Relaxed structures from a DFT study of a 5-layer stack of MoS2 in AbA BcB AbA BcB CaC stacking; sites lettered from the bottom, anions in capitals

They can include metastable forms, forms that only their symmetry keeps from distorting, and reference structures, such as a clean host or a free molecule. Many lattices were held, and may come from another functional.

A free-standing sheet (5 Mo and 10 S atoms), relaxed in r2SCAN+rVV10:
15
Lattice="2.7463 -1.5856 0 2.7463 1.5856 0 0 0 43" pbc="T T F"
S 0 0 7.513
Mo 1.831 0 9.071
S 0 0 10.63
S 1.831 0 13.731
Mo 3.662 0 15.29
S 1.831 0 16.848
S 0 0 19.942
Mo 1.831 0 21.5
S 0 0 23.058
S 1.831 0 26.152
Mo 3.662 0 27.71
S 1.831 0 29.269
S 3.662 0 32.371
Mo 0 0 33.929
S 3.662 0 35.488

A free-standing sheet (5 Mo and 10 S atoms), relaxed in rev-vdW-DF2:
15
Lattice="2.7394 -1.5816 0 2.7394 1.5816 0 0 0 43" pbc="T T F"
S 0 0 7.604
Mo 1.826 0 9.175
S 0 0 10.747
S 1.826 0 13.766
Mo 3.653 0 15.338
S 1.826 0 16.909
S 0 0 19.928
Mo 1.826 0 21.5
S 0 0 23.072
S 1.826 0 26.091
Mo 3.653 0 27.662
S 1.826 0 29.234
S 3.653 0 32.253
Mo 0 0 33.825
S 3.653 0 35.396

A free-standing sheet (5 Mo and 10 S atoms), relaxed in optB86b-vdW:
15
Lattice="2.7376 -1.5805 0 2.7376 1.5805 0 0 0 43" pbc="T T F"
S 0 0 7.572
Mo 1.825 0 9.143
S 0 0 10.716
S 1.825 0 13.749
Mo 3.65 0 15.322
S 1.825 0 16.894
S 0 0 19.928
Mo 1.825 0 21.5
S 0 0 23.073
S 1.825 0 26.106
Mo 3.65 0 27.678
S 1.825 0 29.251
S 3.65 0 32.285
Mo 0 0 33.857
S 3.65 0 35.428

A free-standing sheet (5 Mo and 10 S atoms), relaxed in LDA:
15
Lattice="2.7023 -1.5602 0 2.7023 1.5602 0 0 0 43" pbc="T T F"
S 0 0 7.92
Mo 1.802 0 9.477
S 0 0 11.036
S 1.802 0 13.925
Mo 3.603 0 15.483
S 1.802 0 17.042
S 0 0 19.941
Mo 1.802 0 21.5
S 0 0 23.058
S 1.802 0 25.958
Mo 3.603 0 27.515
S 1.802 0 29.075
S 3.603 0 31.965
Mo 0 0 33.523
S 3.603 0 35.08
